Relaxed structures from a DFT study of one Ti atom on free-standing graphene with a six-atom hole (one ring)

They can include metastable forms and reference structures, such as a clean host or a free molecule. Learned potentials proposed many of the starting structures, and made any amorphous part.

A slab (C66Ti), relaxed in r2SCAN+rVV10:
67
Lattice="14.7285 0 0 -7.3642 12.7552 0 0 0 14" pbc="T T F"
C 3.654 0.694 0.015
C 6.13 0.697 0.02
C 8.595 0.697 0.02
C 11.072 0.694 0.015
C 4.897 1.408 0.017
C 7.363 1.402 0.02
C 9.828 1.408 0.017
C 2.518 1.465 0.01
C 12.208 1.464 0.01
C 2.452 2.835 0.009
C 4.903 2.823 0.017
C 7.363 2.825 0.02
C 9.823 2.823 0.017
C 12.274 2.834 0.009
C -0.001 2.928 0.003
C 3.687 3.542 0.013
C 6.137 3.533 0.02
C 8.588 3.533 0.02
C 11.039 3.542 0.013
C -1.225 3.551 0.005
C 1.222 3.551 0.005
C 6.137 4.947 0.022
C 8.589 4.947 0.022
C -1.226 4.975 0.009
C 1.223 4.976 0.009
C 3.681 4.962 0.016
C 11.045 4.962 0.016
C -2.461 5.676 0.013
C -0.001 5.679 0.01
C 2.458 5.677 0.014
C 4.907 5.664 0.02
C 7.363 5.652 0.024
C 9.819 5.664 0.02
C -2.462 7.091 0.017
C -0.001 7.1 0.015
C 2.46 7.091 0.017
C 4.907 7.078 0.022
C 7.363 7.072 0.025
C 9.819 7.077 0.023
C -3.691 7.795 0.021
C -1.229 7.803 0.017
C 1.226 7.803 0.017
C 3.688 7.795 0.021
C 6.14 7.782 0.025
C 8.586 7.781 0.025
C -3.698 9.219 0.022
C -1.231 9.216 0.02
C 1.228 9.216 0.02
C 3.695 9.219 0.021
C 6.152 9.195 0.023
C 8.574 9.194 0.024
C -4.926 9.937 0.022
C -2.471 9.921 0.021
C -0.002 9.919 0.02
C 2.468 9.921 0.021
C 4.924 9.938 0.021
C 7.363 9.904 0.023
C -5.014 11.346 0.019
C -2.494 11.332 0.02
C -0.002 11.34 0.021
C 2.491 11.333 0.02
C 5.01 11.346 0.018
Ti 7.365 11.942 0.013
C -3.758 12.015 0.018
C -1.244 12.039 0.02
C 1.241 12.039 0.02
C 3.755 12.014 0.018

A slab (C66Ti, net moment 3 μB), relaxed in r2SCAN+rVV10:
67
Lattice="14.7285 0 0 -7.3642 12.7552 0 0 0 14" pbc="T T F"
C 3.669 0.708 0.001
C 6.145 0.704 0.001
C 8.619 0.699 0.001
C 11.12 0.7 0.002
C 4.913 1.417 0.001
C 7.381 1.406 0.001
C 9.862 1.4 0.002
C 12.372 1.354 0.002
C 2.519 1.465 0.001
C 2.464 2.837 0.002
C 4.919 2.831 0.001
C 7.38 2.827 0.001
C 9.842 2.816 0.002
C 12.299 2.77 0.002
C 0.013 2.91 0.002
C -1.217 3.529 0.002
C 1.23 3.549 0.002
C 3.697 3.545 0.002
C 6.152 3.538 0.001
C 8.609 3.531 0.001
C 11.07 3.515 0.002
C 11.054 4.947 0.002
C -1.225 4.961 0.001
C 1.227 4.971 0.001
C 3.688 4.963 0.002
C 6.147 4.952 0.002
C 8.601 4.95 0.002
C -2.457 5.671 0.001
C -0.003 5.672 0.001
C 2.459 5.672 0.001
C 4.914 5.664 0.002
C 7.373 5.66 0.002
C 9.826 5.667 0.002
C -2.468 7.093 0.001
C -0.007 7.094 0
C 2.454 7.085 0.001
C 4.909 7.079 0.002
C 7.365 7.082 0.002
C 9.809 7.093 0.002
C -3.699 7.811 0.001
C -1.237 7.802 0
C 1.221 7.797 0.001
C 3.681 7.788 0.002
C 6.138 7.786 0.003
C 8.575 7.812 0.002
C -3.713 9.238 0.002
C -1.241 9.218 0.001
C 1.221 9.212 0.001
C 3.679 9.206 0.002
C 6.144 9.201 0.003
C 8.539 9.246 0.002
C -2.477 9.929 0.001
C -0.008 9.921 0.001
C 2.456 9.916 0.002
C 4.902 9.918 0.002
C -4.948 9.977 0.002
C 7.319 9.968 0.002
C -2.486 11.342 0.001
C 0 11.34 0.001
C 2.483 11.329 0.002
C 4.978 11.32 0.002
C -5.009 11.388 0.002
C -3.746 12.032 0.001
C -1.239 12.044 0.001
C 1.244 12.038 0.001
C 3.743 12.015 0.002
Ti 7.038 12.175 0.001

A slab (C66Ti, net moment 3 μB), relaxed in r2SCAN+rVV10:
67
Lattice="14.7285 0 0 -7.3642 12.7552 0 0 0 14" pbc="T T F"
Ti 14.387 0.578 7.002
C 3.616 0.722 7
C 6.122 0.71 7
C 8.605 0.714 7.001
C 11.105 0.737 7
C 2.351 1.368 7
C 4.873 1.413 7
C 7.36 1.414 7
C 9.843 1.425 7
C 12.34 1.435 7
C -0.05 2.789 7
C 2.413 2.779 7
C 4.883 2.824 7
C 7.353 2.833 7.001
C 9.817 2.838 7
C 12.264 2.833 7
C 1.171 3.51 7
C 3.646 3.516 7
C 6.118 3.536 7.001
C 8.581 3.542 7.001
C 11.038 3.548 7
C -1.223 3.554 7
C 1.207 4.942 7
C 3.662 4.944 7
C -1.23 4.97 7.001
C 6.123 4.952 7.001
C 8.581 4.956 7.001
C 11.042 4.964 7.001
C -2.458 5.677 7.001
C -0.004 5.673 7.001
C 2.441 5.662 7
C 4.891 5.662 7
C 7.352 5.66 7.001
C 9.813 5.669 7.001
C -2.453 7.089 7.001
C 0.005 7.095 7.001
C 2.458 7.087 7
C 4.902 7.082 7
C 7.358 7.081 7
C 9.818 7.081 7.001
C -3.681 7.793 7.001
C -1.222 7.803 7.001
C 1.232 7.805 7
C 3.685 7.807 6.999
C 6.134 7.793 7
C 8.586 7.782 7
C -3.671 9.208 7
C -1.217 9.217 7.001
C 1.241 9.223 7
C 3.702 9.239 6.999
C 6.142 9.223 6.999
C 8.589 9.204 6.999
C 7.372 9.843 6.998
C -4.907 9.919 6.999
C -2.45 9.924 7.001
C 0.011 9.928 7
C 2.474 9.939 7
C 4.929 9.983 6.999
C -4.854 11.291 6.998
C -2.455 11.338 7
C 0.015 11.348 7
C 2.495 11.354 7
C 5.002 11.399 7
C -3.701 12.048 6.999
C -1.225 12.052 7
C 1.25 12.055 7
C 3.749 12.054 7
